Relaxed structures from a DFT study of interstitial H in amorphous In-Ga-Zn oxide (In:Ga:Zn = 3:2:1)

They can include metastable forms and reference structures, such as a clean host or a free molecule. Learned potentials proposed many of the starting structures, and made any amorphous part.

A periodic cell (Ga24HIn36O102Zn12, charge +1), relaxed in HSE06:
175
Lattice="13.0773 0 0 0 13.0773 0 0 0 13.0773" pbc="T T T"
O 7.236 1.073 0.044
In 1.039 3.92 0.303
O 5.311 6.837 0.502
In 10.581 9.366 0.566
O 0.913 10.503 0.568
Ga 11.8 1.279 0.703
In 8.712 12.794 0.84
In 8.967 5.136 0.916
O 12.594 8.209 0.925
O 2.91 4.829 1.037
O 2.995 12.476 0.987
O 3.183 8.951 1.062
O 1.894 2.216 1.316
O 7.657 11.114 1.349
O 4.85 1.514 1.368
O 0.032 0.159 1.468
Zn 7.701 8.418 1.54
In 6.772 2.469 1.603
Ga 1.256 8.792 1.578
O 5.384 4.074 1.766
O 11.345 2.417 2.089
O 0.19 4.619 2.067
O 10.452 5.862 2.137
O 10.953 10.839 2.064
O 8.508 3.529 2.192
O 7.837 6.542 2.16
In 12.385 6.494 2.23
In 3.576 2.992 2.277
In 12.922 11.344 2.309
O 1.382 7.087 2.417
O 6.081 9.222 2.368
Zn 4.258 12.961 2.374
O 9.533 8.636 2.458
O 9.097 0.602 2.608
Ga 2.654 5.793 2.618
In 5.942 5.921 2.555
Ga 4.328 8.648 2.585
Ga 9.677 2.3 2.852
Zn 1.267 0.88 2.955
O 4.164 6.853 3.1
Ga 6.812 10.85 3.139
Ga 12.555 3.373 3.155
O 0.811 9.693 3.152
O 5.868 12.477 3.262
Ga 10.019 10.079 3.513
O 3.147 0.993 3.572
O 6.702 2.21 3.754
O 2.91 4.326 3.813
In 9.493 6.848 3.762
O 0.584 2.258 4.032
O 8.573 11.089 3.989
O 3.699 9.551 4.056
O 0.648 12.287 4.103
O 11.832 7.038 4.225
O 6.236 5.077 4.439
Zn 9.264 12.975 4.407
Ga 6.291 0.641 4.583
O 11.693 3.965 4.612
Zn 12.838 8.697 4.601
Zn 2.05 10.56 4.596
O 9.431 2.296 4.657
In 7.819 3.748 4.795
O 11.198 9.772 4.872
O 6.261 10.433 4.993
Zn 1.778 3.348 5.094
O 9.175 5.347 5.18
Ga 3.288 0.5 5.325
O 8.753 8.227 5.392
O 10.909 13.037 5.392
Ga 4.893 9.355 5.487
In 4.774 5.779 5.65
Ga 12.729 12.766 5.558
O 7.682 0.007 5.681
O 5.721 7.687 5.682
O 4.976 0.99 5.82
In 11.066 2.322 5.916
In 11.882 5.554 5.853
O 1.07 9.426 5.893
O 2.942 11.882 5.85
Zn 7.792 10.957 5.968
O 2.961 6.443 6.13
O 2.487 1.815 6.408
Ga 7.33 7.927 6.534
O 12.755 1.266 6.602
In 10.333 8.935 6.593
O 0.941 3.811 6.809
O 0.264 6.603 6.816
Zn 2.386 8.13 6.77
O 7.994 3.306 6.906
O 3.883 9.491 7.049
O 9.364 10.811 7.125
O 12.66 11.694 7.077
O 10.972 3.909 7.249
O 4.913 4.347 7.241
O 10.792 6.915 7.233
Zn 1.754 5.446 7.297
In 7.915 1.15 7.405
In 9.362 5.258 7.366
In 4.222 2.204 7.536
Ga 0.501 10.132 7.532
Ga 3.497 11.348 7.545
Ga 0.954 2.139 7.569
In 10.761 12.35 7.646
O 9.981 1.225 7.66
O 7.704 6.47 7.651
O 7.118 9.346 7.717
O 11.917 9.231 8.014
Zn 6.607 3.694 8.121
Ga 12.539 7.424 8.245
O 6.093 1.662 8.287
O 1.252 8.504 8.407
O 3.669 0.228 8.527
O 5.072 11.26 8.536
O 1.912 11.066 8.562
O 7.589 12.663 8.912
O 2.405 5.901 9.014
Ga 5.565 12.975 9.037
In 10.358 2.692 9.146
O 5.355 7.22 9.068
In 5.435 9.305 9.145
In 8.38 10.608 9.091
In 4.353 5.292 9.195
O 0.98 1.442 9.304
O 3.687 3.212 9.278
Ga 7.021 6.561 9.351
O 9.685 4.775 9.464
O 10.423 11.55 9.577
O 6.479 4.756 9.707
O 9.555 8.972 9.784
O 12.482 6.683 9.939
Zn 11.293 9.789 9.903
In 2.08 12.771 9.902
O 12.138 3.342 10.025
O 8.463 2.464 10.137
In 2.047 9.234 10.145
O 11.087 0.906 10.363
O 6.954 9.92 10.487
Ga 12.72 1.699 10.717
O 5.778 0.429 10.773
In 11.403 5.09 10.845
O 13.028 9.531 10.815
In 7.794 0.744 10.918
Ga 3.232 2.615 10.892
In 1.688 5.619 10.858
O 7.969 6.699 10.882
O 4.045 9.112 10.858
In 8.234 4.418 11.02
H 5.547 2.882 11.202
O 3.952 5.68 11.322
Ga 9.038 8.107 11.292
O 2.143 11.045 11.289
Ga 10.557 12.44 11.325
O 3.043 0.878 11.522
O 1.884 3.635 11.494
O 0.397 12.865 11.451
O 1.837 7.634 11.685
O 8.642 12.104 11.748
O 4.866 2.9 11.884
In 12.751 7.669 11.911
Ga 0.182 11.018 11.976
O 9.947 4.688 12.243
O 0.011 5.513 12.226
O 10.676 7.843 12.166
O 11.36 10.968 12.23
In 3.932 7.584 12.257
In 7.078 10.625 12.407
O 12.924 2.148 12.582
In 5.013 0.49 12.653
O 5.217 11.459 12.803
O 7.221 4.377 12.85
In 5.132 4.847 12.861
O 8.445 9.02 12.853
O 10.441 0.43 12.999
In 3.289 10.744 12.974
In 1.583 0.63 13.075

A periodic cell (Ga24HIn36O102Zn12, charge +1), relaxed in r2SCAN:
175
Lattice="13.0773 0 0 0 13.0773 0 0 0 13.0773" pbc="T T T"
O 7.288 1.056 0.02
In 1.052 3.898 0.259
O 5.285 6.699 0.458
In 10.597 9.374 0.539
O 0.89 10.469 0.54
Ga 11.796 1.267 0.69
In 8.737 12.723 0.849
In 8.955 5.153 0.947
O 12.566 8.216 0.92
O 3.029 4.729 1.04
O 3.201 8.954 1.031
O 2.88 12.421 1.093
O 1.865 2.182 1.295
O 7.664 11.03 1.379
O 0.013 0.142 1.458
O 4.922 1.509 1.456
Zn 7.781 8.576 1.538
Ga 1.26 8.786 1.532
In 6.859 2.463 1.561
O 10.923 10.912 2.04
O 11.355 2.414 2.076
O 0.279 4.594 2.076
O 10.484 5.827 2.146
O 7.903 6.645 2.116
O 5.435 4.069 2.177
In 12.418 6.465 2.197
In 3.531 2.877 2.317
O 8.524 3.58 2.295
O 1.423 7.047 2.297
In 12.928 11.316 2.285
Zn 4.288 12.889 2.316
O 6.068 9.158 2.407
In 5.971 6.189 2.46
O 9.594 8.664 2.452
O 9.018 0.638 2.595
Ga 2.683 5.749 2.593
Ga 4.266 8.704 2.603
Zn 1.275 0.818 2.929
Ga 9.703 2.304 2.866
Ga 12.596 3.343 3.14
O 4.132 6.889 3.101
O 0.819 9.651 3.133
H 5.67 4.038 3.154
Ga 6.807 10.834 3.169
O 5.876 12.465 3.266
Ga 10.048 10.124 3.512
O 3.16 0.964 3.55
O 6.689 2.243 3.774
O 2.927 4.309 3.825
In 9.55 6.877 3.761
O 0.616 2.215 4.016
O 8.577 11.095 4.003
O 3.679 9.593 4.082
O 0.666 12.249 4.093
O 11.859 7.026 4.207
O 6.248 5.1 4.335
Zn 9.25 12.992 4.399
Ga 6.285 0.654 4.573
O 11.693 3.939 4.578
Zn 12.854 8.674 4.602
Zn 2.02 10.589 4.584
O 9.431 2.259 4.673
In 7.868 3.774 4.779
O 11.23 9.782 4.863
O 6.261 10.426 5.009
Zn 1.772 3.345 5.088
O 9.217 5.368 5.19
Ga 3.285 0.505 5.316
O 8.762 8.236 5.374
O 10.911 13.016 5.362
Ga 4.886 9.351 5.505
Ga 12.733 12.745 5.539
In 4.779 5.763 5.606
O 7.674 0.002 5.672
O 5.728 7.679 5.655
O 4.973 0.992 5.824
In 11.882 5.527 5.848
O 2.922 11.889 5.847
In 11.08 2.314 5.917
O 1.079 9.424 5.882
Zn 7.787 10.964 5.991
O 2.953 6.446 6.063
O 2.479 1.837 6.391
Ga 7.337 7.932 6.519
O 12.764 1.247 6.581
In 10.344 8.942 6.591
O 0.884 3.822 6.775
O 0.276 6.622 6.772
Zn 2.382 8.114 6.757
O 7.995 3.333 6.908
O 3.879 9.474 7.07
O 9.376 10.816 7.119
O 12.672 11.687 7.07
O 4.93 4.344 7.216
Zn 1.76 5.437 7.229
O 10.803 6.914 7.247
O 10.976 3.921 7.252
In 7.92 1.165 7.389
In 9.357 5.274 7.396
In 4.217 2.21 7.543
Ga 0.509 10.125 7.528
Ga 3.498 11.37 7.535
O 9.996 1.245 7.641
Ga 0.944 2.147 7.555
In 10.773 12.363 7.647
O 7.69 6.487 7.66
O 7.121 9.358 7.69
O 11.926 9.226 8.017
Zn 6.616 3.685 8.152
Ga 12.558 7.41 8.232
O 6.095 1.663 8.306
O 1.26 8.49 8.395
O 3.665 0.217 8.497
O 5.113 11.265 8.458
O 1.92 11.053 8.563
O 2.391 5.931 8.939
O 7.628 12.664 8.876
Ga 5.577 12.969 9.009
O 5.333 7.225 9.079
In 5.414 9.308 9.108
In 8.38 10.611 9.089
In 10.34 2.715 9.151
In 4.329 5.278 9.182
O 0.923 1.434 9.273
O 3.631 3.215 9.271
Ga 7.007 6.569 9.37
O 9.632 4.796 9.503
O 10.441 11.54 9.578
O 6.459 4.77 9.713
O 9.547 8.945 9.762
O 12.537 6.628 9.924
Zn 11.286 9.771 9.891
In 2.062 12.791 9.883
O 12.119 3.383 10.04
O 8.421 2.469 10.102
In 2.057 9.242 10.137
O 11.056 0.928 10.354
O 6.932 9.906 10.472
Ga 12.703 1.726 10.702
O 5.819 0.199 10.782
In 1.581 5.605 10.754
O 13.02 9.52 10.785
In 7.798 0.732 10.905
In 11.328 5.113 10.89
O 7.918 6.686 10.937
O 4.06 9.159 10.911
Ga 3.297 2.662 10.953
In 8.118 4.362 11.077
O 3.88 5.666 11.283
Ga 9.015 8.1 11.286
O 2.126 11.061 11.287
Ga 10.562 12.438 11.313
O 1.819 3.629 11.421
O 0.34 12.856 11.427
O 3.011 0.858 11.485
O 1.819 7.622 11.657
O 8.648 12.071 11.74
In 12.745 7.67 11.907
Ga 0.175 11.009 11.949
O 4.739 2.818 12.08
O 10.654 7.769 12.148
In 3.908 7.553 12.236
O 11.351 10.944 12.216
O 9.859 4.608 12.267
O 13.038 5.513 12.264
In 7.017 10.678 12.375
In 5.038 0.694 12.598
O 12.907 2.147 12.569
In 4.996 4.716 12.825
O 8.464 9.076 12.815
In 3.327 10.783 12.948
O 10.436 0.414 12.989
In 1.57 0.592 13.046
O 7.13 4.268 13.007
O 5.224 11.587 12.95

A periodic cell (Ga24HIn36O102Zn12, charge +1), relaxed in HSE06:
175
Lattice="13.0773 0 0 0 13.0773 0 0 0 13.0773" pbc="T T T"
O 7.275 1.081 0.022
In 1.043 3.891 0.249
O 5.263 6.691 0.462
In 10.601 9.375 0.542
O 0.881 10.467 0.544
Ga 11.802 1.26 0.694
In 8.715 12.771 0.84
In 8.963 5.152 0.949
O 12.577 8.196 0.914
O 3.022 4.728 1.034
O 3.202 8.969 1.022
O 2.897 12.429 1.066
O 1.858 2.183 1.275
O 7.66 11.082 1.364
O 0.021 0.134 1.455
O 4.914 1.521 1.453
In 6.842 2.489 1.543
Zn 7.773 8.538 1.539
Ga 1.259 8.78 1.532
O 0.227 4.593 2.031
O 10.957 10.858 2.049
O 11.355 2.405 2.079
O 10.474 5.851 2.147
O 7.881 6.617 2.124
O 8.535 3.553 2.238
O 5.425 4.06 2.195
In 12.413 6.47 2.204
In 3.507 2.883 2.294
O 1.422 7.041 2.298
In 12.939 11.312 2.285
Zn 4.281 12.912 2.323
O 6.072 9.187 2.377
In 5.959 6.157 2.466
O 9.576 8.65 2.459
O 9.066 0.619 2.599
Ga 2.693 5.755 2.583
Ga 4.279 8.71 2.584
Zn 1.26 0.816 2.938
Ga 9.698 2.297 2.859
Ga 12.583 3.356 3.132
O 4.141 6.899 3.075
O 0.829 9.653 3.129
H 5.656 4.017 3.167
Ga 6.813 10.847 3.154
O 5.87 12.468 3.276
Ga 10.046 10.102 3.51
O 3.145 0.963 3.552
O 6.732 2.242 3.757
O 2.898 4.301 3.791
In 9.546 6.87 3.768
O 0.615 2.236 3.991
O 8.585 11.089 3.988
O 3.697 9.591 4.067
O 0.638 12.247 4.098
O 11.864 7.022 4.207
O 6.225 5.081 4.351
Zn 9.259 12.982 4.398
Ga 6.292 0.667 4.562
O 11.725 3.954 4.595
Zn 12.854 8.686 4.592
Zn 2.035 10.578 4.596
O 9.452 2.289 4.664
In 7.86 3.768 4.798
O 11.218 9.764 4.866
O 6.279 10.41 4.993
Zn 1.767 3.338 5.084
O 9.19 5.367 5.184
Ga 3.296 0.51 5.317
O 8.771 8.229 5.393
O 10.895 13.008 5.395
Ga 4.897 9.351 5.492
Ga 12.714 12.74 5.547
O 7.675 0.011 5.664
In 4.81 5.775 5.656
O 5.742 7.682 5.668
O 4.977 1.027 5.799
O 2.941 11.896 5.846
In 11.078 2.33 5.923
In 11.894 5.54 5.851
O 1.073 9.428 5.891
Zn 7.801 10.968 5.968
O 2.981 6.443 6.085
O 2.491 1.826 6.402
Ga 7.345 7.939 6.537
O 12.764 1.261 6.554
In 10.349 8.94 6.593
O 0.915 3.81 6.787
O 0.279 6.611 6.792
Zn 2.387 8.118 6.762
O 7.989 3.317 6.909
O 3.878 9.482 7.04
O 9.37 10.805 7.122
O 12.656 11.691 7.082
O 10.971 3.927 7.245
O 4.935 4.347 7.239
Zn 1.77 5.437 7.242
O 10.808 6.913 7.23
In 7.916 1.153 7.383
In 9.368 5.277 7.39
Ga 0.945 2.133 7.548
Ga 0.505 10.131 7.534
Ga 3.493 11.352 7.536
In 4.215 2.201 7.557
In 10.754 12.355 7.648
O 9.985 1.24 7.655
O 7.71 6.487 7.663
O 7.116 9.35 7.718
O 11.926 9.222 8.018
Zn 6.613 3.666 8.165
Ga 12.56 7.416 8.236
O 6.096 1.648 8.286
O 1.262 8.499 8.405
O 3.671 0.214 8.501
O 5.079 11.246 8.502
O 1.913 11.063 8.56
O 7.609 12.657 8.872
O 2.401 5.905 8.959
Ga 5.57 12.956 9.016
O 5.35 7.222 9.077
In 5.43 9.302 9.144
In 8.374 10.608 9.089
In 10.324 2.703 9.158
In 4.341 5.278 9.192
O 0.919 1.417 9.265
O 3.669 3.211 9.288
Ga 7.019 6.564 9.364
O 9.635 4.78 9.492
O 10.421 11.545 9.573
O 6.475 4.771 9.718
O 9.537 8.961 9.778
O 12.505 6.641 9.923
Zn 11.279 9.78 9.899
In 2.07 12.788 9.885
O 12.096 3.358 10.038
O 8.432 2.474 10.14
In 2.047 9.235 10.15
O 11.055 0.914 10.363
O 6.936 9.933 10.489
Ga 12.698 1.707 10.697
O 5.805 0.26 10.773
In 1.602 5.606 10.77
O 13.02 9.514 10.8
In 7.779 0.742 10.898
In 11.336 5.097 10.864
O 7.931 6.699 10.925
O 4.049 9.125 10.895
Ga 3.301 2.662 10.961
In 8.128 4.379 11.079
O 3.892 5.673 11.283
Ga 9.014 8.112 11.296
O 2.137 11.046 11.287
Ga 10.549 12.437 11.319
O 1.83 3.637 11.427
O 0.363 12.844 11.431
O 3.006 0.861 11.483
O 1.816 7.611 11.659
O 8.636 12.106 11.741
In 12.739 7.657 11.903
Ga 0.174 11.004 11.955
O 4.721 2.824 12.107
O 13.042 5.503 12.227
In 3.903 7.55 12.237
O 10.659 7.816 12.154
O 11.347 10.947 12.207
O 9.856 4.672 12.254
In 7.033 10.69 12.389
In 5.03 0.697 12.601
O 12.905 2.132 12.561
In 4.997 4.723 12.812
O 8.455 9.079 12.829
In 3.334 10.791 12.943
O 5.223 11.591 12.901
O 10.441 0.404 13.003
In 1.572 0.59 13.043
O 7.125 4.288 12.998

A periodic cell (Ga24HIn36O102Zn12, charge -1), relaxed in r2SCAN:
175
Lattice="13.0773 0 0 0 13.0773 0 0 0 13.0773" pbc="T T T"
In 1.094 3.911 0.242
O 5.356 6.738 0.427
In 10.584 9.382 0.566
O 0.833 10.476 0.573
Ga 11.822 1.293 0.737
O 2.919 4.925 0.847
In 8.714 12.825 0.832
In 8.953 5.148 0.934
O 12.547 8.22 0.924
O 3.196 8.971 1.035
O 2.876 12.359 1.071
O 1.946 2.215 1.293
O 4.916 1.45 1.432
O 7.697 11.116 1.359
O 0.057 0.183 1.5
Zn 7.71 8.456 1.51
Ga 1.247 8.817 1.543
In 6.812 2.511 1.596
O 5.352 4.052 1.788
O 0.209 4.593 2.024
O 10.451 5.867 2.137
O 10.946 10.889 2.074
O 11.4 2.391 2.166
In 12.396 6.47 2.196
O 7.842 6.589 2.155
In 3.624 2.907 2.331
O 8.527 3.583 2.306
O 1.379 7.101 2.332
O 6.076 9.233 2.333
In 12.936 11.354 2.32
Zn 4.279 12.856 2.286
O 9.537 8.662 2.45
Ga 2.664 5.803 2.47
In 5.925 5.933 2.472
O 9.05 0.662 2.608
Ga 4.317 8.671 2.579
Ga 9.719 2.333 2.903
Zn 1.318 0.866 2.963
O 4.151 6.872 3.03
Ga 6.824 10.837 3.141
Ga 12.684 3.355 3.189
O 0.811 9.674 3.158
O 5.875 12.445 3.244
Ga 10.031 10.104 3.517
O 3.194 0.915 3.568
O 2.849 4.367 3.634
O 6.652 2.227 3.779
In 9.479 6.867 3.756
O 8.57 11.087 4.005
O 0.732 2.275 4.082
O 3.694 9.52 4.078
O 0.684 12.282 4.115
O 11.836 7.025 4.205
O 6.277 5.139 4.394
Zn 9.241 12.979 4.391
Ga 6.259 0.625 4.557
O 11.689 3.929 4.575
Zn 12.84 8.662 4.602
Zn 2.037 10.511 4.589
O 9.397 2.275 4.704
In 7.807 3.766 4.798
O 11.212 9.762 4.87
O 6.256 10.4 4.993
Zn 2.027 3.303 5.158
O 9.222 5.35 5.197
Ga 3.27 0.386 5.329
O 10.909 13 5.337
O 8.742 8.229 5.378
Ga 4.872 9.349 5.528
Ga 12.736 12.762 5.545
H 3.704 3.476 5.704
In 4.784 5.73 5.651
O 5.702 7.677 5.714
O 7.669 13.069 5.657
O 4.963 0.872 5.829
In 11.832 5.539 5.827
O 2.977 11.747 5.832
In 11.063 2.332 5.923
O 1.077 9.361 5.893
Zn 7.753 10.96 6.007
O 2.95 6.404 6.105
O 2.397 1.5 6.52
Ga 7.322 7.936 6.537
O 12.679 1.224 6.642
In 10.319 8.945 6.603
O 0.981 3.72 6.809
O 0.252 6.546 6.802
Zn 2.403 8.07 6.808
O 7.984 3.342 6.945
O 12.68 11.664 7.049
O 3.89 9.442 7.13
O 9.379 10.838 7.113
O 10.781 6.925 7.243
In 4.223 2.449 7.26
O 10.97 3.94 7.253
Zn 1.745 5.375 7.264
In 7.894 1.174 7.363
O 5.169 4.542 7.372
In 9.331 5.272 7.397
Ga 0.511 10.098 7.522
O 9.98 1.252 7.631
Ga 0.95 2.052 7.579
Ga 3.501 11.373 7.578
In 10.785 12.383 7.621
O 7.726 6.542 7.715
O 7.15 9.387 7.686
O 11.921 9.222 8.015
O 6.002 1.679 8.204
Ga 12.544 7.399 8.229
Zn 6.687 3.619 8.338
O 1.242 8.456 8.409
O 5.212 11.293 8.362
O 3.599 0.091 8.553
O 1.898 10.998 8.582
O 2.401 5.953 8.949
O 7.663 12.72 8.866
Ga 5.482 13.038 8.961
In 10.344 2.722 9.133
O 3.622 3.205 9.149
In 5.435 9.359 9.111
In 8.388 10.668 9.087
In 4.355 5.311 9.194
O 5.357 7.288 9.174
O 0.872 1.377 9.313
Ga 7.018 6.591 9.414
O 9.661 4.803 9.502
O 10.481 11.582 9.569
O 6.49 4.808 9.819
O 9.551 9.007 9.774
O 12.502 6.662 9.93
Zn 11.3 9.803 9.888
In 2.026 12.763 9.913
O 8.37 2.506 10.01
O 12.128 3.376 10.023
In 2.049 9.24 10.144
O 11.018 0.977 10.406
O 6.946 9.965 10.479
O 5.814 0.24 10.726
Ga 12.694 1.736 10.737
In 7.794 0.755 10.846
Ga 3.304 2.651 10.845
In 1.644 5.607 10.786
O 13.016 9.53 10.801
In 11.37 5.11 10.878
O 7.984 6.714 10.945
O 4.055 9.211 10.974
In 8.188 4.392 11.083
O 3.894 5.671 11.267
Ga 9.036 8.143 11.291
O 2.094 11.058 11.311
Ga 10.569 12.461 11.331
O 1.819 3.595 11.363
O 3.006 0.866 11.476
O 0.312 12.859 11.489
O 1.829 7.637 11.659
O 8.66 12.127 11.726
In 12.747 7.674 11.91
O 4.764 2.833 11.95
Ga 0.156 11.011 11.984
O 13.069 5.522 12.238
O 10.658 7.804 12.159
O 11.322 10.943 12.217
O 9.94 4.594 12.279
In 3.924 7.543 12.265
In 7.053 10.704 12.399
In 5.054 0.75 12.549
O 12.917 2.169 12.599
In 5.037 4.706 12.807
O 8.448 9.074 12.838
In 3.398 10.76 12.89
O 5.256 11.637 12.909
O 10.48 0.418 13.031
O 7.223 4.318 12.955
In 1.607 0.602 13.07
O 7.299 1.146 13.064

A periodic cell (Ga24HIn36O102Zn12, charge -1), relaxed in HSE06:
175
Lattice="13.0773 0 0 0 13.0773 0 0 0 13.0773" pbc="T T T"
O 7.275 1.162 0.016
In 1.066 3.899 0.232
O 5.334 6.746 0.422
In 10.589 9.384 0.567
O 0.814 10.477 0.583
Ga 11.826 1.285 0.738
In 8.698 12.857 0.831
O 2.909 4.861 0.89
In 8.962 5.14 0.927
O 12.56 8.201 0.915
O 3.196 8.993 1.027
O 2.898 12.365 1.04
O 1.913 2.204 1.277
O 7.692 11.151 1.345
O 4.884 1.476 1.44
O 0.057 0.172 1.496
Zn 7.706 8.436 1.51
Ga 1.246 8.819 1.54
In 6.792 2.487 1.64
O 5.386 4.062 1.756
O 0.167 4.596 1.993
O 10.439 5.884 2.132
O 10.966 10.846 2.081
O 11.401 2.383 2.168
In 3.587 2.988 2.218
O 8.531 3.55 2.246
In 12.388 6.475 2.197
O 7.829 6.57 2.159
O 1.38 7.097 2.321
O 6.077 9.252 2.314
In 12.936 11.352 2.324
Zn 4.252 12.894 2.315
Ga 2.667 5.813 2.478
In 5.923 5.919 2.488
O 9.527 8.65 2.452
O 9.076 0.65 2.614
Ga 4.323 8.68 2.561
Ga 9.715 2.328 2.894
Zn 1.299 0.87 2.977
O 4.161 6.881 3
Ga 6.823 10.848 3.128
Ga 12.669 3.369 3.182
O 0.818 9.676 3.155
O 5.874 12.453 3.243
Ga 10.023 10.085 3.515
O 3.157 0.88 3.586
O 2.861 4.367 3.624
O 6.696 2.212 3.794
In 9.469 6.857 3.753
O 8.57 11.08 3.992
O 0.733 2.306 4.061
O 3.707 9.511 4.072
O 0.635 12.279 4.118
O 11.848 7.019 4.2
O 6.25 5.109 4.402
Zn 9.24 12.973 4.394
Ga 6.255 0.619 4.566
O 11.707 3.948 4.589
Zn 12.838 8.673 4.591
Zn 2.049 10.49 4.603
O 9.419 2.301 4.694
In 7.8 3.761 4.825
O 11.198 9.745 4.87
O 6.26 10.392 4.981
Zn 2.036 3.3 5.146
O 9.189 5.351 5.189
Ga 3.266 0.375 5.341
O 8.748 8.221 5.386
O 10.881 12.973 5.378
Ga 4.881 9.342 5.522
Ga 12.706 12.749 5.556
H 3.74 3.455 5.712
In 4.799 5.734 5.681
O 5.715 7.673 5.714
O 7.669 13.072 5.662
O 4.958 0.87 5.823
In 11.851 5.552 5.827
O 2.97 11.74 5.848
In 11.059 2.351 5.928
O 1.065 9.361 5.905
Zn 7.758 10.958 5.989
O 2.968 6.403 6.126
O 2.408 1.484 6.542
Ga 7.328 7.937 6.542
O 12.677 1.24 6.604
In 10.322 8.943 6.599
O 1.022 3.706 6.821
O 0.253 6.53 6.828
Zn 2.403 8.074 6.819
O 7.98 3.324 6.948
O 3.894 9.442 7.114
O 9.37 10.82 7.118
O 12.663 11.672 7.072
O 10.967 3.949 7.242
O 10.787 6.927 7.218
In 4.215 2.446 7.268
Zn 1.757 5.372 7.282
In 7.89 1.164 7.367
O 5.166 4.553 7.388
In 9.345 5.278 7.386
Ga 0.504 10.104 7.53
O 9.973 1.249 7.641
Ga 0.948 2.036 7.569
Ga 3.495 11.357 7.59
In 10.759 12.372 7.621
O 7.742 6.538 7.707
O 7.144 9.377 7.699
O 11.917 9.219 8.014
O 5.997 1.665 8.187
Ga 12.545 7.406 8.234
Zn 6.675 3.608 8.337
O 1.238 8.46 8.422
O 5.192 11.278 8.396
O 3.596 0.069 8.57
O 1.89 10.994 8.591
O 7.647 12.718 8.871
O 2.413 5.931 8.975
Ga 5.473 13.032 8.971
In 10.334 2.707 9.136
In 5.448 9.354 9.132
In 8.38 10.665 9.085
O 3.668 3.201 9.173
In 4.368 5.313 9.204
O 5.374 7.288 9.176
O 0.862 1.355 9.303
Ga 7.031 6.589 9.399
O 9.675 4.787 9.48
O 10.458 11.588 9.566
O 6.51 4.811 9.813
O 9.543 9.026 9.785
O 12.454 6.685 9.931
Zn 11.294 9.814 9.892
In 2.031 12.762 9.924
O 8.39 2.506 10.043
O 12.113 3.351 10.012
In 2.036 9.241 10.153
O 11.018 0.964 10.415
O 6.949 9.987 10.486
O 5.801 0.309 10.723
Ga 12.691 1.718 10.73
In 7.777 0.766 10.842
In 11.392 5.092 10.848
In 1.685 5.605 10.814
O 13.014 9.529 10.816
Ga 3.317 2.657 10.864
O 8.007 6.729 10.916
O 4.045 9.191 10.947
In 8.224 4.418 11.062
O 3.917 5.673 11.277
Ga 9.04 8.157 11.297
O 2.102 11.047 11.318
Ga 10.553 12.463 11.336
O 1.833 3.602 11.375
O 3.004 0.873 11.481
O 0.334 12.85 11.494
O 1.835 7.631 11.659
O 8.645 12.163 11.732
In 12.745 7.665 11.902
O 4.752 2.843 11.993
Ga 0.153 11.01 11.992
O 0.008 5.518 12.202
In 3.935 7.551 12.245
O 10.666 7.854 12.163
O 11.318 10.953 12.211
O 9.961 4.654 12.26
In 7.069 10.716 12.402
In 5.052 0.755 12.563
O 12.904 2.161 12.587
In 5.114 4.725 12.777
O 8.439 9.079 12.843
O 7.255 4.378 12.907
In 3.412 10.771 12.883
O 5.262 11.639 12.852
O 10.475 0.413 13.045
In 1.609 0.59 13.07
